Relaxed surfaces of Ba3IrN3 (P63/m)

Miller indices refer to the conventional cell with roughly a = 8.2 Å, c = 5.7 Å. A slab's termination, or an adsorbate's site, needn't be the most stable one. Unless it was free, the lattice is the bulk crystal's, which may come from another functional.

A (0001) slab (12 Ba, 4 Ir and 12 N atoms, net moment 0.2 μB), relaxed in r2SCAN:
28
Lattice="8.1267 0 0 -4.0634 7.0379 0 0 0 24.1767" pbc="T T F"
Ba -0.673 2.491 7.926
Ba 2.242 5.21 7.926
Ba -1.569 6.375 7.926
N 5.065 0.816 7.972
N 2.238 2.243 7.972
Ir 4.063 2.346 8.049
N 4.887 3.978 7.972
N -0.791 2.973 10.609
Ir 0 4.692 10.581
N 1.884 4.866 10.609
N -1.093 6.237 10.609
Ba 5.558 0.701 10.739
Ba 1.891 1.874 10.739
Ba 4.74 4.463 10.739
Ba -0.665 2.556 13.424
Ba 2.182 5.184 13.424
Ba -1.518 6.336 13.424
N 5.167 0.813 13.576
N 2.184 2.157 13.576
Ir 4.063 2.346 13.608
N 4.839 4.068 13.576
Ir 0 4.692 16.11
N -0.814 3.055 16.191
N 1.824 4.806 16.191
N -1.011 6.215 16.191
Ba 5.629 0.668 16.267
Ba 1.827 1.829 16.267
Ba 4.734 4.541 16.267

A (10-10) slab (12 Ba, 4 Ir and 12 N atoms), relaxed in r2SCAN:
28
Lattice="5.5845 0 0 0 8.1267 0 0 0 28.459" pbc="T T F"
Ba 4.188 5.978 7.918
N 1.396 5.416 8.251
Ba 4.188 1.974 9.117
N 1.396 2.314 9.589
Ir 1.396 4.164 9.57
N 4.188 7.442 10.03
Ba 1.396 7.549 9.982
N 1.396 4.936 11.307
Ba 4.188 4.746 11.633
Ir 4.188 0.031 11.833
N 4.188 1.892 11.942
Ba 1.396 2.27 12.397
N 4.188 7.098 13.355
Ba 1.396 6.598 13.549
Ba 4.188 1.527 14.904
N 1.396 1.03 15.101
Ba 4.188 5.854 16.055
N 1.396 6.233 16.506
Ir 1.396 8.093 16.621
Ba 1.396 3.379 16.818
N 4.188 3.187 17.145
N 1.396 0.678 18.426
Ba 4.188 0.575 18.469
Ir 4.188 3.96 18.882
N 4.188 5.81 18.862
Ba 1.396 6.149 19.335
N 4.188 2.708 20.201
Ba 1.396 2.145 20.535

A (10-11) slab (18 Ba, 6 Ir and 18 N atoms, net moment 0.1 μB), relaxed in r2SCAN:
42
Lattice="8.1267 0 0 4.0634 8.9844 0 0 0 28.812" pbc="T T F"
Ba 6.212 1.058 8.129
Ba 4.8 5.069 8.514
N 0.698 0.205 8.799
Ba 7.37 8.119 9.5
Ir 3.986 7.922 9.811
N 3.148 3.691 9.871
N 10.282 7.854 9.869
N 6.091 2.531 10.193
Ba 8.89 2.429 10.356
Ir 4.193 2.325 10.457
N 5.206 6.614 10.576
N 3.377 0.916 11.453
Ba 10.48 5.59 11.611
Ba 6.216 4.559 12.158
Ba 5.986 0.275 12.278
Ba 5.607 8.307 12.769
N 8.907 3.753 12.924
Ba 3.418 2.637 13.793
N 11.038 7.119 13.921
Ir 8.14 2.415 14.031
N 6.297 2.366 14.131
N 5.89 6.006 14.683
Ir 4.047 5.96 14.787
N 1.145 1.257 14.9
Ba 8.77 5.736 15.016
N 3.289 4.617 15.899
Ba 6.568 0.063 16.039
Ba 6.198 8.101 16.526
Ba 5.973 3.824 16.659
Ba 1.718 2.789 17.21
N 8.803 7.462 17.354
N 6.963 1.757 18.243
Ir 7.983 6.056 18.357
Ba 3.289 5.947 18.456
N 6.086 5.853 18.618
N 1.899 0.524 18.937
N 9.025 4.682 18.932
Ir 8.195 0.455 18.998
Ba 4.817 0.244 19.326
N 11.485 8.172 20.011
Ba 7.376 3.309 20.297
Ba 5.965 7.321 20.683

A (20-21) slab (24 Ba, 8 Ir and 24 N atoms), relaxed in r2SCAN:
56
Lattice="8.1267 0 0 4.0634 13.2015 0 0 0 29.045" pbc="T T F"
Ba 6.249 2.684 8.189
N 0.739 2.007 9.064
N 3.412 6.131 9.729
Ba 10.138 8.222 9.838
N 6.225 4.499 9.861
Ba 9.056 4.601 9.988
Ba 3.356 1.183 10.076
Ir 4.313 4.587 10.061
Ba 5.063 11.154 10.209
Ir 8.095 1.123 10.424
N 6.268 1.066 10.498
Ba 6.121 7.122 10.789
N 3.399 3.481 11.328
N 11.143 10.093 11.492
N 1.14 0.145 11.634
N 8.782 6.816 11.72
Ba 5.998 3.175 12.359
N 5.865 9.548 12.508
Ba 10.543 12.554 12.765
Ba 3.362 5.968 12.947
Ir 4.069 9.34 12.868
Ba 8.704 9.277 12.989
Ba 1.535 2.454 13.123
Ir 8.101 5.866 13.238
N 6.243 5.822 13.341
Ba 6.219 12.036 13.783
N 3.222 8.461 14.261
N 9.182 5.047 14.461
N 7.065 1.619 14.585
N 8.962 11.407 14.785
Ba 5.965 7.832 15.264
N 1.877 0.843 15.706
Ir 8.146 0.799 15.808
Ba 6.585 4.212 15.924
Ba 4.758 0.698 16.1
Ba 3.479 10.59 16.057
Ir 8.115 10.528 16.178
Ba 9.767 7.313 16.281
N 6.319 10.319 16.538
Ba 2.123 3.491 16.688
N 11.528 13.052 17.326
N 6.981 6.521 17.412
N 9.168 9.775 17.554
N 4.721 3.185 17.719
Ba 6.063 12.745 18.258
N 1.853 5.6 18.548
Ir 8.152 5.543 18.623
Ba 7.122 8.713 18.838
Ir 3.807 2.079 18.985
Ba 4.764 5.484 18.97
Ba 7.191 2.065 19.059
N 1.895 2.166 19.186
Ba 10.173 11.646 19.208
N 4.708 0.535 19.318
N 7.38 4.659 19.983
Ba 1.871 3.982 20.858
